Relaxed structures from a DFT study of interstitial Be in GaN (P63mc)

They can include metastable forms and reference structures, such as a clean host or a free molecule. Learned potentials proposed many of the starting structures, and made any amorphous part.

A periodic cell (BeGa78N78, charge +2), relaxed in HSE06:
157
Lattice="11.1469 -2.7582 5.178 -1.5924 -8.2745 10.356 6.3697 -5.5163 -10.356" pbc="T T T"
N 7.944 -6.43 -8.407
Ga 6.354 -7.353 -7.774
N 6.356 -7.351 -5.82
N 9.543 -7.353 -5.83
N 12.745 -7.35 -5.828
N 4.777 -4.592 -5.813
Ga 11.144 -6.414 -5.277
Ga 6.356 -9.188 -5.189
Ga 4.767 -6.429 -5.183
Ga 7.944 -6.428 -5.197
Be 11.145 -8.278 -3.468
N 6.4 -9.182 -3.234
N 15.888 -9.182 -3.228
N 9.708 -9.107 -3.246
N 12.583 -9.106 -3.244
N 11.145 -6.618 -3.244
N 4.756 -6.432 -3.232
N 7.909 -6.409 -3.236
N 3.183 -3.676 -3.201
N 6.358 -3.673 -3.226
Ga 4.788 -10.111 -2.595
Ga 7.968 -10.109 -2.595
Ga 14.321 -10.11 -2.593
Ga 6.327 -7.348 -2.585
Ga 15.963 -7.345 -2.584
Ga 4.773 -4.597 -2.577
Ga 7.937 -4.571 -2.58
Ga 11.146 -10.305 -2.465
Ga 9.389 -7.263 -2.466
Ga 12.902 -7.263 -2.465
N 7.983 -10.1 -0.658
N 14.309 -10.102 -0.656
N 11.149 -4.622 -0.653
N 6.378 -12.864 -0.645
N 4.788 -10.108 -0.645
N 11.146 -10.134 -0.581
N 3.182 -7.354 -0.633
N 6.367 -7.351 -0.637
N 9.538 -7.346 -0.581
N 12.755 -7.346 -0.581
N 4.776 -4.597 -0.628
N 7.96 -4.598 -0.631
N 3.181 -1.837 -0.628
Ga 11.15 -11.99 0.042
Ga 14.328 -11.953 -0.003
Ga 4.786 -11.945 -0.009
Ga 7.966 -11.95 -0.005
Ga 3.195 -9.191 -0.003
Ga 6.373 -9.19 -0.004
Ga 9.549 -9.198 0.037
Ga 12.742 -9.198 0.038
Ga 4.769 -6.437 0.002
Ga 7.929 -6.42 0.042
Ga 11.146 -6.43 0.039
Ga 14.361 -6.417 0.045
Ga 3.179 -3.679 -0.002
Ga 6.365 -3.675 0.001
Ga 9.556 -3.683 -0.002
Ga 1.59 -0.912 -0.005
N 4.791 -11.945 1.944
N 7.967 -11.946 1.947
N 14.342 -11.947 1.948
N 3.197 -9.185 1.949
N 6.378 -9.193 1.947
N 9.562 -3.678 1.949
N 9.549 -14.709 1.957
N 11.154 -11.959 1.976
N 9.555 -9.193 1.97
N 12.732 -9.194 1.97
N 1.582 -6.447 1.956
N 4.777 -6.439 1.953
N 7.957 -6.434 1.976
N 11.146 -6.434 1.972
N 3.174 -3.682 1.956
N 6.372 -3.677 1.957
Ga 6.376 -12.865 2.582
Ga 9.552 -12.866 2.58
Ga 12.755 -12.874 2.592
Ga 4.786 -10.108 2.586
Ga 7.96 -10.113 2.597
Ga 11.145 -10.117 2.605
Ga 14.324 -10.114 2.598
Ga 3.185 -7.351 2.586
Ga 6.365 -7.36 2.594
Ga 9.552 -7.354 2.605
Ga 12.737 -7.355 2.607
Ga 1.574 -4.605 2.57
Ga 4.775 -4.602 2.561
Ga 7.972 -4.593 2.581
Ga 11.151 -4.589 2.597
Ga 3.168 -1.836 2.558
Ga 6.377 -1.832 2.561
N 14.338 -15.626 4.536
N 6.369 -12.87 4.537
N 9.554 -12.862 4.544
N 12.748 -12.871 4.543
N 1.595 -10.114 4.544
N 4.778 -10.113 4.539
N 7.962 -10.117 4.547
N 3.184 -7.356 4.54
N 6.367 -7.36 4.546
N 1.576 -4.604 4.538
N 4.776 -4.603 4.529
N 7.973 -4.6 4.545
N 11.146 -4.593 4.547
N 11.145 -10.117 4.553
N 9.551 -7.356 4.553
N 12.734 -7.356 4.553
Ga 3.158 -3.692 5.076
Ga 6.39 -3.689 5.079
Ga 12.755 -14.704 5.162
Ga 7.954 -11.95 5.174
Ga 11.158 -11.951 5.173
Ga 4.779 -11.947 5.177
Ga 3.189 -9.194 5.178
Ga 6.369 -9.202 5.178
Ga 9.553 -9.197 5.182
Ga 12.737 -9.196 5.181
Ga 1.589 -6.448 5.168
Ga 4.776 -6.45 5.164
Ga 7.959 -6.446 5.174
Ga 11.143 -6.433 5.179
Ga 9.563 -3.668 5.173
N 12.788 -14.682 7.122
N 7.97 -11.992 7.13
N 11.139 -11.985 7.129
N 3.178 -9.206 7.13
N 6.376 -9.221 7.132
N 9.547 -9.196 7.134
N 4.779 -6.497 7.124
N 1.616 -6.413 7.124
N 7.935 -6.417 7.129
N 11.132 -6.432 7.132
Ga 9.556 -12.886 7.765
Ga 12.766 -12.842 7.773
Ga 1.586 -10.113 7.778
Ga 4.771 -10.116 7.772
Ga 7.97 -10.133 7.768
Ga 11.137 -10.122 7.765
Ga 3.17 -7.39 7.774
Ga 6.384 -7.399 7.774
Ga 9.545 -7.353 7.764
Ga 0.004 -7.346 7.761
N 4.777 -10.112 9.724
N 7.968 -10.124 9.717
N 11.144 -10.121 9.717
N 3.188 -7.357 9.723
N 6.37 -7.362 9.722
N 9.548 -7.352 9.716
Ga 11.149 -11.956 10.355
Ga 3.181 -9.199 10.357
Ga 6.377 -9.205 10.354
Ga 9.554 -9.195 10.35
N 11.149 -11.945 12.306
N 6.379 -9.193 12.305
N 9.564 -9.187 12.302
Ga 7.973 -10.111 12.937

A periodic cell (BeGa78N78, charge +2), relaxed in DD-r2SCAN (18.4% exact exchange):
157
Lattice="11.0986 -2.7462 5.1569 -1.5855 -8.2385 10.3138 6.342 -5.4924 -10.3138" pbc="T T T"
N 7.909 -6.402 -8.374
Ga 6.325 -7.321 -7.744
N 6.328 -7.319 -5.799
N 9.502 -7.321 -5.807
N 12.689 -7.319 -5.805
N 4.756 -4.571 -5.791
Ga 11.095 -6.383 -5.257
Ga 6.327 -9.148 -5.169
Ga 4.745 -6.401 -5.163
Ga 7.909 -6.4 -5.177
Be 11.096 -8.242 -3.454
N 6.372 -9.142 -3.222
N 9.662 -9.069 -3.234
N 12.531 -9.068 -3.232
N 15.819 -9.142 -3.216
N 11.096 -6.586 -3.233
N 4.735 -6.403 -3.221
N 7.874 -6.381 -3.224
N 3.168 -3.66 -3.189
N 6.33 -3.657 -3.215
Ga 4.767 -10.067 -2.586
Ga 7.935 -10.064 -2.587
Ga 14.257 -10.066 -2.585
Ga 6.299 -7.316 -2.576
Ga 15.894 -7.313 -2.575
Ga 4.752 -4.577 -2.568
Ga 7.901 -4.55 -2.571
Ga 11.098 -10.261 -2.456
Ga 9.346 -7.231 -2.458
Ga 12.847 -7.23 -2.457
N 7.948 -10.056 -0.657
N 14.246 -10.058 -0.655
N 11.1 -4.602 -0.653
N 6.35 -12.808 -0.644
N 4.767 -10.064 -0.644
N 11.098 -10.09 -0.581
N 3.168 -7.322 -0.632
N 6.339 -7.319 -0.636
N 9.496 -7.314 -0.581
N 12.699 -7.314 -0.581
N 4.755 -4.577 -0.627
N 7.925 -4.578 -0.631
N 3.167 -1.829 -0.627
Ga 4.765 -11.893 -0.011
Ga 7.931 -11.897 -0.007
Ga 11.102 -11.938 0.041
Ga 14.265 -11.9 -0.004
Ga 3.181 -9.151 -0.005
Ga 9.507 -9.158 0.036
Ga 12.687 -9.157 0.036
Ga 6.346 -9.15 -0.005
Ga 4.748 -6.408 0.001
Ga 7.895 -6.392 0.041
Ga 11.098 -6.402 0.038
Ga 14.298 -6.389 0.043
Ga 3.165 -3.662 -0.003
Ga 6.337 -3.658 0
Ga 9.515 -3.667 -0.003
Ga 1.583 -0.907 -0.006
N 9.508 -14.644 1.948
N 4.77 -11.893 1.934
N 7.932 -11.894 1.937
N 14.28 -11.894 1.938
N 6.35 -9.153 1.937
N 3.183 -9.145 1.939
N 1.575 -6.419 1.946
N 4.757 -6.41 1.943
N 3.16 -3.666 1.947
N 6.345 -3.661 1.948
N 9.52 -3.662 1.939
N 11.105 -11.907 1.966
N 9.514 -9.153 1.961
N 12.677 -9.154 1.96
N 7.922 -6.406 1.966
N 11.097 -6.405 1.962
Ga 4.754 -4.582 2.55
Ga 3.154 -1.828 2.547
Ga 6.35 -1.824 2.55
Ga 6.348 -12.809 2.57
Ga 9.51 -12.809 2.568
Ga 12.7 -12.818 2.58
Ga 4.765 -10.064 2.574
Ga 7.925 -10.068 2.585
Ga 11.096 -10.073 2.594
Ga 14.261 -10.07 2.587
Ga 3.171 -7.319 2.574
Ga 6.337 -7.328 2.582
Ga 9.511 -7.322 2.593
Ga 12.682 -7.323 2.596
Ga 1.566 -4.585 2.558
Ga 7.937 -4.573 2.569
Ga 11.103 -4.569 2.585
N 14.276 -15.558 4.516
N 6.341 -12.814 4.517
N 9.513 -12.805 4.524
N 12.692 -12.815 4.523
N 1.588 -10.07 4.523
N 4.757 -10.069 4.518
N 7.927 -10.073 4.527
N 11.096 -10.072 4.532
N 3.169 -7.323 4.52
N 6.339 -7.328 4.526
N 9.51 -7.324 4.532
N 12.679 -7.324 4.534
N 1.567 -4.585 4.517
N 4.754 -4.582 4.51
N 7.939 -4.581 4.525
N 11.098 -4.573 4.526
Ga 12.699 -14.64 5.139
Ga 1.581 -6.421 5.146
Ga 4.755 -6.422 5.142
Ga 3.142 -3.677 5.054
Ga 6.364 -3.674 5.057
Ga 4.758 -11.895 5.155
Ga 7.919 -11.898 5.152
Ga 11.11 -11.899 5.151
Ga 3.175 -9.154 5.155
Ga 6.341 -9.162 5.156
Ga 9.511 -9.157 5.16
Ga 12.681 -9.156 5.159
Ga 7.924 -6.418 5.151
Ga 11.094 -6.405 5.157
Ga 9.522 -3.652 5.15
N 12.733 -14.618 7.091
N 7.935 -11.94 7.099
N 11.09 -11.933 7.099
N 3.164 -9.166 7.099
N 6.348 -9.182 7.101
N 9.505 -9.156 7.103
N 4.758 -6.47 7.093
N 1.609 -6.385 7.093
N 7.9 -6.389 7.099
N 11.083 -6.404 7.101
Ga 9.514 -12.831 7.731
Ga 12.71 -12.785 7.74
Ga 1.579 -10.069 7.745
Ga 4.75 -10.072 7.739
Ga 7.935 -10.09 7.735
Ga 11.088 -10.078 7.732
Ga 3.155 -7.358 7.741
Ga 6.356 -7.368 7.741
Ga 0.004 -7.313 7.728
Ga 9.502 -7.321 7.731
N 4.756 -10.068 9.683
N 7.933 -10.081 9.675
N 11.095 -10.077 9.676
N 3.174 -7.325 9.682
N 6.342 -7.329 9.68
N 9.505 -7.32 9.674
Ga 11.1 -11.904 10.311
Ga 3.167 -9.159 10.314
Ga 6.349 -9.165 10.311
Ga 9.512 -9.155 10.307
N 9.522 -9.147 12.25
N 11.1 -11.893 12.254
N 6.351 -9.153 12.254
Ga 7.938 -10.067 12.883

A periodic cell (BeGa78N78, charge +2), relaxed in r2SCAN:
157
Lattice="11.1433 -2.7573 5.1844 -1.5919 -8.2718 10.3687 6.3676 -5.5145 -10.3687" pbc="T T T"
N 7.941 -6.428 -8.42
Ga 6.351 -7.351 -7.784
N 6.354 -7.348 -5.83
N 9.539 -7.35 -5.84
N 12.742 -7.347 -5.838
N 4.776 -4.59 -5.823
Ga 11.14 -6.41 -5.283
Ga 6.354 -9.185 -5.195
Ga 4.765 -6.427 -5.19
Ga 7.941 -6.426 -5.204
Be 11.141 -8.276 -3.468
N 9.701 -9.106 -3.252
N 12.582 -9.105 -3.25
N 11.141 -6.611 -3.251
N 6.398 -9.179 -3.24
N 15.883 -9.179 -3.235
N 4.754 -6.429 -3.239
N 7.904 -6.406 -3.243
N 3.181 -3.675 -3.207
N 6.355 -3.671 -3.233
Ga 4.786 -10.108 -2.599
Ga 7.967 -10.104 -2.599
Ga 14.314 -10.106 -2.597
Ga 6.324 -7.346 -2.589
Ga 15.959 -7.343 -2.588
Ga 4.771 -4.595 -2.581
Ga 7.934 -4.568 -2.584
Ga 11.142 -10.306 -2.467
Ga 9.382 -7.259 -2.469
Ga 12.901 -7.258 -2.468
N 7.98 -10.097 -0.66
N 14.304 -10.099 -0.659
N 11.145 -4.62 -0.656
N 6.375 -12.859 -0.648
N 4.786 -10.104 -0.648
N 11.143 -10.131 -0.583
N 3.181 -7.352 -0.637
N 6.364 -7.348 -0.64
N 9.534 -7.344 -0.584
N 12.75 -7.344 -0.583
N 4.774 -4.596 -0.631
N 7.957 -4.596 -0.635
N 3.179 -1.836 -0.632
Ga 11.146 -11.987 0.042
Ga 4.784 -11.941 -0.01
Ga 7.963 -11.946 -0.006
Ga 14.323 -11.949 -0.003
Ga 3.194 -9.188 -0.004
Ga 6.371 -9.187 -0.004
Ga 9.545 -9.195 0.037
Ga 12.739 -9.195 0.037
Ga 4.767 -6.434 0.002
Ga 7.926 -6.417 0.042
Ga 11.142 -6.427 0.038
Ga 14.356 -6.414 0.045
Ga 3.178 -3.677 -0.003
Ga 6.363 -3.673 0.001
Ga 9.553 -3.682 -0.002
Ga 1.589 -0.911 -0.005
N 4.79 -11.941 1.944
N 7.964 -11.942 1.946
N 14.338 -11.943 1.947
N 3.196 -9.181 1.949
N 6.375 -9.19 1.946
N 9.558 -3.677 1.948
N 9.546 -14.704 1.957
N 11.15 -11.955 1.976
N 9.552 -9.19 1.97
N 12.728 -9.191 1.969
N 1.581 -6.445 1.955
N 4.775 -6.436 1.952
N 7.954 -6.432 1.976
N 11.142 -6.431 1.971
N 3.173 -3.681 1.955
N 6.37 -3.676 1.957
Ga 6.374 -12.861 2.584
Ga 9.549 -12.862 2.583
Ga 12.751 -12.87 2.595
Ga 4.784 -10.104 2.589
Ga 7.957 -10.109 2.6
Ga 11.141 -10.113 2.608
Ga 14.318 -10.111 2.601
Ga 6.362 -7.357 2.597
Ga 9.549 -7.351 2.608
Ga 12.733 -7.353 2.61
Ga 3.184 -7.348 2.588
Ga 1.573 -4.603 2.572
Ga 4.773 -4.6 2.563
Ga 7.969 -4.591 2.583
Ga 11.147 -4.588 2.6
Ga 3.167 -1.836 2.561
Ga 6.375 -1.831 2.563
N 14.334 -15.621 4.539
N 6.367 -12.865 4.54
N 9.551 -12.857 4.547
N 12.744 -12.866 4.546
N 1.594 -10.11 4.546
N 4.776 -10.109 4.542
N 7.959 -10.114 4.55
N 3.182 -7.353 4.543
N 6.365 -7.358 4.549
N 1.574 -4.603 4.54
N 4.774 -4.602 4.531
N 7.971 -4.599 4.547
N 11.142 -4.591 4.549
N 11.141 -10.113 4.555
N 9.548 -7.354 4.555
N 12.73 -7.354 4.556
Ga 3.156 -3.692 5.083
Ga 6.389 -3.688 5.086
Ga 12.75 -14.699 5.167
Ga 4.778 -11.943 5.183
Ga 7.951 -11.946 5.18
Ga 11.155 -11.947 5.18
Ga 3.188 -9.191 5.183
Ga 6.367 -9.199 5.184
Ga 9.549 -9.194 5.188
Ga 12.732 -9.193 5.187
Ga 1.588 -6.446 5.174
Ga 4.774 -6.448 5.169
Ga 7.956 -6.444 5.18
Ga 11.139 -6.431 5.184
Ga 9.56 -3.667 5.179
N 12.786 -14.676 7.127
N 7.967 -11.988 7.135
N 11.135 -11.981 7.135
N 3.177 -9.203 7.136
N 6.374 -9.219 7.137
N 9.543 -9.193 7.14
N 4.777 -6.498 7.129
N 1.615 -6.411 7.13
N 7.932 -6.415 7.135
N 11.128 -6.43 7.137
Ga 9.553 -12.884 7.774
Ga 12.761 -12.836 7.782
Ga 1.585 -10.109 7.787
Ga 4.769 -10.112 7.781
Ga 7.968 -10.13 7.777
Ga 11.133 -10.118 7.774
Ga 3.167 -7.388 7.783
Ga 6.383 -7.398 7.783
Ga 0.004 -7.343 7.77
Ga 9.541 -7.35 7.774
N 4.775 -10.109 9.733
N 7.965 -10.121 9.726
N 11.14 -10.117 9.726
N 3.187 -7.354 9.732
N 6.368 -7.359 9.731
N 9.544 -7.349 9.725
Ga 11.145 -11.952 10.367
Ga 3.18 -9.196 10.369
Ga 6.375 -9.202 10.366
Ga 9.55 -9.191 10.363
N 11.145 -11.941 12.318
N 6.377 -9.19 12.318
N 9.56 -9.184 12.314
Ga 7.97 -10.108 12.953
